Relaxed structures from a DFT study of Mo(NH)F4 adsorbed on Mo/N-terminated β-Mo2N(001)

They can include metastable forms and reference structures, such as a clean host or a free molecule. Learned potentials proposed many of the starting structures, and made any amorphous part.

A slab (F4HMo73N37), relaxed in rev-vdW-DF2 with the first 72 atoms held:
115
Lattice="12.0037 0 0 -3.0009 9.0027 0 0 0 27.5" pbc="T T F"
Mo 1.511 1.5 6
Mo 7.512 1.5 6
Mo -1.49 4.501 6
Mo 4.511 4.501 6
Mo 1.51 7.502 6
Mo 7.512 7.502 6
N 0.01 0 6.094
N 6.012 0 6.094
N 3.011 3.001 6.094
N 9.013 3.001 6.094
N 0.01 6.002 6.094
N 6.012 6.002 6.094
Mo 4.511 1.5 6.189
Mo 10.513 1.5 6.189
Mo 1.511 4.501 6.189
Mo 7.512 4.501 6.189
Mo -1.49 7.502 6.189
Mo 4.511 7.502 6.189
Mo 3.011 0 7.997
Mo 9.013 0 7.997
Mo 0.01 3.001 7.997
Mo 6.012 3.001 7.997
Mo 3.011 6.002 7.997
Mo 9.013 6.002 7.997
N 1.511 1.5 8.091
N 7.512 1.5 8.091
N -1.49 4.501 8.091
N 4.511 4.501 8.091
N 1.51 7.502 8.091
N 7.512 7.502 8.091
Mo 0.01 0 8.185
Mo 6.012 0 8.185
Mo 3.011 3.001 8.185
Mo 9.013 3.001 8.185
Mo 0.01 6.002 8.185
Mo 6.012 6.002 8.185
Mo 4.511 1.5 9.993
Mo 10.513 1.5 9.993
Mo 1.511 4.501 9.993
Mo 7.512 4.501 9.993
Mo -1.49 7.502 9.993
Mo 4.511 7.502 9.993
N 3.011 0 10.088
N 9.013 0 10.088
N 0.01 3.001 10.088
N 6.012 3.001 10.088
N 3.011 6.002 10.088
N 9.013 6.002 10.088
Mo 1.511 1.5 10.182
Mo 7.512 1.5 10.182
Mo -1.49 4.501 10.182
Mo 4.511 4.501 10.182
Mo 1.51 7.502 10.182
Mo 7.512 7.502 10.182
Mo 0.01 0 11.99
Mo 6.012 0 11.99
Mo 3.011 3.001 11.99
Mo 9.013 3.001 11.99
Mo 0.01 6.002 11.99
Mo 6.012 6.002 11.99
N 4.511 1.5 12.084
N 10.513 1.5 12.084
N 1.511 4.501 12.084
N 7.512 4.501 12.084
N -1.49 7.502 12.084
N 4.511 7.502 12.084
Mo 3.011 0 12.178
Mo 9.013 0 12.178
Mo 0.01 3.001 12.178
Mo 6.012 3.001 12.178
Mo 3.011 6.002 12.178
Mo 9.013 6.002 12.178
N 3.007 3.008 14.035
N 6.025 5.987 14.049
N 3.017 9 14.035
N 0.011 0.003 14.056
Mo 1.525 1.517 14.143
Mo 7.513 1.471 14.121
N 9.015 2.999 14.053
Mo 4.484 4.499 14.122
N -0.002 6.019 14.052
Mo 1.519 7.524 14.141
Mo -1.502 4.508 14.158
Mo 7.524 7.491 14.158
Mo 4.503 1.492 14.26
Mo 10.512 1.497 14.26
Mo 1.507 4.524 14.255
Mo 7.553 4.531 14.253
Mo -1.518 7.485 14.261
Mo 4.512 7.479 14.253
Mo 9.024 0 15.966
Mo -0.001 2.993 15.967
Mo 9.048 3.01 16.045
Mo 0.003 5.954 16.04
Mo 3.008 6.006 15.963
Mo 6.015 6.039 16.037
Mo 9.013 5.998 15.972
Mo 8.967 8.988 16.048
Mo 3.032 0.031 16.074
Mo 5.942 0.046 16.113
Mo 3.062 2.939 16.114
Mo 5.998 2.981 16.081
N 7.577 1.463 16.233
N 4.491 4.558 16.239
N 1.444 1.507 16.252
N 1.496 7.451 16.256
N -1.499 4.505 16.356
N 7.519 7.483 16.357
F 3.048 0.051 18.139
Mo 4.562 1.552 18.054
N 5.875 2.858 18.103
F 5.893 0.006 18.196
F 3.021 2.89 18.195
H 6.337 3.322 18.892
F 4.489 1.48 19.972

A slab (F4HMo73N37), relaxed in rev-vdW-DF2 with the first 72 atoms held:
115
Lattice="12.0037 0 0 -3.0009 9.0027 0 0 0 27.5" pbc="T T F"
Mo 1.511 1.5 6
Mo 7.512 1.5 6
Mo -1.49 4.501 6
Mo 4.511 4.501 6
Mo 1.51 7.502 6
Mo 7.512 7.502 6
N 0.01 0 6.094
N 6.012 0 6.094
N 3.011 3.001 6.094
N 9.013 3.001 6.094
N 0.01 6.002 6.094
N 6.012 6.002 6.094
Mo 4.511 1.5 6.189
Mo 10.513 1.5 6.189
Mo 1.511 4.501 6.189
Mo 7.512 4.501 6.189
Mo -1.49 7.502 6.189
Mo 4.511 7.502 6.189
Mo 3.011 0 7.997
Mo 9.013 0 7.997
Mo 0.01 3.001 7.997
Mo 6.012 3.001 7.997
Mo 3.011 6.002 7.997
Mo 9.013 6.002 7.997
N 1.511 1.5 8.091
N 7.512 1.5 8.091
N -1.49 4.501 8.091
N 4.511 4.501 8.091
N 1.51 7.502 8.091
N 7.512 7.502 8.091
Mo 0.01 0 8.185
Mo 6.012 0 8.185
Mo 3.011 3.001 8.185
Mo 9.013 3.001 8.185
Mo 0.01 6.002 8.185
Mo 6.012 6.002 8.185
Mo 4.511 1.5 9.993
Mo 10.513 1.5 9.993
Mo 1.511 4.501 9.993
Mo 7.512 4.501 9.993
Mo -1.49 7.502 9.993
Mo 4.511 7.502 9.993
N 3.011 0 10.088
N 9.013 0 10.088
N 0.01 3.001 10.088
N 6.012 3.001 10.088
N 3.011 6.002 10.088
N 9.013 6.002 10.088
Mo 1.511 1.5 10.182
Mo 7.512 1.5 10.182
Mo -1.49 4.501 10.182
Mo 4.511 4.501 10.182
Mo 1.51 7.502 10.182
Mo 7.512 7.502 10.182
Mo 0.01 0 11.99
Mo 6.012 0 11.99
Mo 3.011 3.001 11.99
Mo 9.013 3.001 11.99
Mo 0.01 6.002 11.99
Mo 6.012 6.002 11.99
N 4.511 1.5 12.084
N 10.513 1.5 12.084
N 1.511 4.501 12.084
N 7.512 4.501 12.084
N -1.49 7.502 12.084
N 4.511 7.502 12.084
Mo 3.011 0 12.178
Mo 9.013 0 12.178
Mo 0.01 3.001 12.178
Mo 6.012 3.001 12.178
Mo 3.011 6.002 12.178
Mo 9.013 6.002 12.178
N 0.011 -0.001 14.022
N 9.008 3.006 14.037
N 6 6.014 14.049
N 6.012 0.002 14.055
Mo 1.497 1.481 14.127
Mo 7.526 1.519 14.147
N 3.014 2.999 14.052
Mo 10.5 4.482 14.147
N 0.021 5.988 14.051
Mo 7.527 7.521 14.13
Mo 4.502 4.509 14.158
Mo 1.518 7.496 14.159
Mo 4.514 1.504 14.259
Mo 10.518 1.498 14.269
Mo 1.541 4.526 14.254
Mo 7.51 4.517 14.257
Mo -1.491 7.486 14.254
Mo 4.479 7.481 14.255
Mo 3.019 0.011 15.966
Mo 3.052 3.019 16.045
Mo 5.999 2.997 15.968
Mo 0.006 6.05 16.039
Mo 3.007 6.004 15.969
Mo 6.004 5.961 16.037
Mo 9.008 6.004 15.963
Mo 2.965 8.995 16.047
Mo 9.035 0.04 16.06
Mo -0.022 2.972 16.059
Mo 9.061 2.959 16.129
Mo 11.972 0.034 16.165
N 1.571 1.507 16.236
N 7.491 7.451 16.246
N 7.448 1.514 16.255
N -1.492 4.557 16.259
N 4.503 4.515 16.354
N 1.511 7.495 16.355
Mo 10.561 1.456 18.069
F 9.023 0.133 18.161
N 11.867 0.137 18.178
F -0.106 2.983 18.16
F 9.063 2.964 18.187
H -2.728 8.718 19.018
F 10.504 1.516 19.992
